Relaxed structures: Fm-3m HfC(100) on Fm-3m CoSi2(111)

8 cells of HfC(100) on 7 of CoSi2(111), with [01-1] along [1-21]; the film is strained by +0.3% and −0.8% in the plane and +0.3% along its normal. The learned potential PET-MAD placed the film on the substrate, for up to three pairs of terminations. DFT then relaxed up to 6 Å on each side of the interface, with the rest of the substrate held and the rest of the film rigid, and the same atoms of each slab alone.

The interface (40 C, 28 Co, 40 Hf and 56 Si atoms), relaxed in r2SCAN+rVV10:
164
Lattice="0 6.5009 0 -13.1365 -3.2504 0 0 0 34.56" pbc="T T F"
Si -9.389 -1.083 6.502
Si -5.635 -1.083 6.502
Si -11.265 2.168 6.502
Si -7.512 2.168 6.502
Si -3.759 2.168 6.502
Si -0.005 2.168 6.502
Si -1.882 5.418 6.502
Co -11.264 -0.002 7.119
Co -7.511 -0.002 7.119
Co -3.757 -0.002 7.119
Co -9.387 3.248 7.119
Co -5.634 3.249 7.119
Co -1.881 3.248 7.119
Co -0.004 6.499 7.119
Si -11.264 -2.167 7.896
Si -9.387 1.083 7.896
Si -5.634 1.083 7.896
Si -1.881 1.083 7.896
Si -7.51 4.333 7.896
Si -3.757 4.333 7.896
Si -0.004 4.333 7.896
Si -11.263 0.002 9.42
Si -7.509 0.002 9.42
Si -3.756 0.001 9.42
Si -0.003 0.002 9.42
Si -9.386 3.252 9.42
Si -5.633 3.252 9.42
Si -1.88 3.252 9.42
Co -11.266 -2.167 10.192
Co -9.39 1.084 10.192
Co -5.636 1.084 10.192
Co -1.883 1.084 10.192
Co -7.513 4.334 10.192
Co -3.76 4.334 10.192
Co -0.007 4.334 10.192
Si -9.387 -1.083 10.959
Si -5.633 -1.083 10.959
Si -11.263 2.168 10.959
Si -7.51 2.168 10.959
Si -3.757 2.168 10.959
Si -0.003 2.168 10.959
Si -1.88 5.418 10.959
Si -11.26 -2.147 12.492
Si -9.357 1.089 12.479
Si -5.625 1.09 12.49
Si -1.886 1.104 12.493
Si -7.517 4.339 12.487
Si -3.785 4.338 12.479
Si -0.002 4.326 12.473
Co -11.259 2.143 13.206
Co -1.886 5.393 13.207
Co -5.665 -1.083 13.28
Co -9.38 -1.044 13.299
Co -7.481 2.168 13.28
Co -3.766 2.208 13.309
Co -0.006 2.205 13.299
Si -3.755 0.004 13.91
Si -0.005 0.001 13.898
Si -9.391 3.256 13.91
Si -11.264 0 14.067
Si -7.504 0.018 14.085
Si -5.649 3.267 14.091
Si -1.885 3.253 14.072
Si -11.299 2.145 15.437
Si -1.873 5.393 15.443
Si -5.672 -1.054 15.538
Si -7.494 2.195 15.54
Si -9.427 -1.075 15.576
Si -3.735 2.184 15.588
Si -0.018 2.165 15.583
Co -3.673 -0.019 16.134
Co -9.502 3.223 16.135
Co -0.024 6.487 16.131
Co -11.258 0.013 16.549
Co -7.45 0.025 16.513
Co -5.72 3.283 16.53
Co -1.899 3.279 16.576
Si -13.133 1.175 16.772
Si -9.316 1.155 16.829
Si -3.852 4.414 16.829
Si -11.352 -2.262 17.012
Si -5.406 1.016 17.04
Si -1.827 0.993 17.018
Si -7.777 4.27 17.036
C -8.274 0.93 18.604
C -4.939 4.181 18.596
C -11.562 0.939 18.712
C -1.671 4.186 18.757
C -11.504 -2.311 18.925
Hf -9.888 -0.675 18.919
C -5.014 0.938 18.929
C -1.71 0.936 18.93
Hf -3.329 2.576 18.916
Hf -0.043 2.588 18.878
C -8.203 4.192 18.921
Hf -6.579 -0.713 18.975
Hf -3.312 -0.632 18.981
Hf -6.636 2.536 18.971
Hf -9.907 2.618 18.974
Hf -0.045 5.881 18.985
C -9.891 -0.661 21.149
C -3.33 2.589 21.149
C -0.042 2.587 21.144
Hf -11.536 -2.289 21.209
C -6.612 -0.679 21.18
C -3.336 -0.685 21.177
Hf -11.543 0.939 21.213
Hf -8.27 0.937 21.245
Hf -4.983 0.948 21.213
Hf -1.683 0.962 21.212
C -9.886 2.565 21.169
C -6.609 2.571 21.181
Hf -8.234 4.198 21.212
Hf -4.951 4.186 21.247
Hf -1.679 4.187 21.207
C -0.04 5.82 21.178
C -11.536 -2.303 23.507
Hf -9.894 -0.678 23.507
Hf -6.61 -0.678 23.507
Hf -3.326 -0.678 23.507
C -11.536 0.948 23.507
C -8.252 0.948 23.507
C -4.968 0.948 23.507
C -1.684 0.948 23.507
Hf -9.894 2.573 23.507
Hf -6.61 2.573 23.507
Hf -3.326 2.573 23.507
Hf -0.042 2.573 23.507
C -8.252 4.198 23.507
C -4.968 4.198 23.507
C -1.684 4.198 23.507
Hf -0.042 5.823 23.507
Hf -11.536 -2.302 25.785
C -9.896 -0.68 25.841
C -6.612 -0.68 25.841
C -3.328 -0.68 25.841
Hf -11.536 0.948 25.785
Hf -8.252 0.949 25.785
Hf -4.968 0.948 25.785
Hf -1.683 0.949 25.785
C -9.896 2.571 25.841
C -6.612 2.571 25.841
C -3.328 2.571 25.841
C -0.044 2.571 25.841
Hf -8.252 4.199 25.785
Hf -4.968 4.199 25.785
Hf -1.683 4.199 25.785
C -0.044 5.821 25.841
Hf -9.895 -0.678 28.046
Hf -6.611 -0.678 28.046
Hf -3.327 -0.678 28.046
Hf -9.895 2.573 28.046
Hf -6.611 2.573 28.046
Hf -3.327 2.573 28.046
Hf -0.043 2.573 28.046
Hf -0.043 5.823 28.046
C -11.538 -2.305 28.127
C -11.538 0.945 28.127
C -8.254 0.945 28.127
C -4.97 0.945 28.127
C -1.685 0.945 28.127
C -8.254 4.196 28.127
C -4.97 4.196 28.127
C -1.685 4.196 28.127

The strained slab of Fm-3m HfC(100) alone (40 C and 40 Hf atoms), relaxed in r2SCAN+rVV10:
80
Lattice="0 6.5009 0 -13.1365 -3.2504 0 0 0 22.4" pbc="T T F"
C -11.561 -2.303 6.564
Hf -9.918 -0.676 6.643
Hf -6.634 -0.676 6.643
Hf -3.35 -0.676 6.643
C -11.561 0.948 6.564
C -8.277 0.948 6.564
C -4.993 0.948 6.564
C -1.709 0.948 6.564
Hf -9.918 2.574 6.643
Hf -6.634 2.574 6.643
Hf -3.35 2.574 6.643
Hf -0.066 2.574 6.643
C -8.277 4.198 6.564
C -4.993 4.198 6.564
C -1.709 4.198 6.564
Hf -0.066 5.824 6.643
Hf -11.56 -2.302 8.9
C -9.919 -0.677 8.869
C -6.635 -0.677 8.869
C -3.35 -0.677 8.869
Hf -11.56 0.949 8.9
Hf -8.276 0.949 8.9
Hf -4.992 0.949 8.9
Hf -1.708 0.949 8.9
C -9.919 2.574 8.869
C -6.635 2.574 8.869
C -3.35 2.574 8.869
C -0.066 2.574 8.869
Hf -8.276 4.199 8.9
Hf -4.992 4.199 8.9
Hf -1.708 4.199 8.9
C -0.066 5.824 8.869
C -11.56 -2.301 11.201
Hf -9.918 -0.676 11.201
Hf -6.634 -0.676 11.201
Hf -3.35 -0.676 11.201
C -11.56 0.949 11.201
C -8.276 0.949 11.201
C -4.992 0.949 11.201
C -1.708 0.949 11.201
Hf -9.918 2.574 11.201
Hf -6.634 2.574 11.201
Hf -3.35 2.574 11.201
Hf -0.066 2.574 11.201
C -8.276 4.199 11.201
C -4.992 4.199 11.201
C -1.708 4.199 11.201
Hf -0.066 5.825 11.201
Hf -11.56 -2.3 13.479
C -9.92 -0.678 13.534
C -6.636 -0.678 13.534
C -3.352 -0.678 13.534
Hf -11.56 0.95 13.479
Hf -8.276 0.95 13.479
Hf -4.992 0.95 13.479
Hf -1.708 0.95 13.479
C -9.92 2.572 13.534
C -6.636 2.572 13.534
C -3.352 2.572 13.534
C -0.068 2.572 13.534
Hf -8.276 4.2 13.479
Hf -4.992 4.2 13.479
Hf -1.708 4.2 13.479
C -0.068 5.822 13.534
Hf -9.919 -0.676 15.739
Hf -6.635 -0.676 15.739
Hf -3.351 -0.676 15.739
Hf -9.919 2.574 15.739
Hf -6.635 2.574 15.739
Hf -3.351 2.574 15.739
Hf -0.067 2.574 15.739
Hf -0.067 5.825 15.739
C -11.562 -2.304 15.821
C -11.562 0.946 15.821
C -8.278 0.947 15.821
C -4.994 0.946 15.821
C -1.71 0.946 15.821
C -8.278 4.197 15.821
C -4.994 4.197 15.821
C -1.71 4.197 15.821
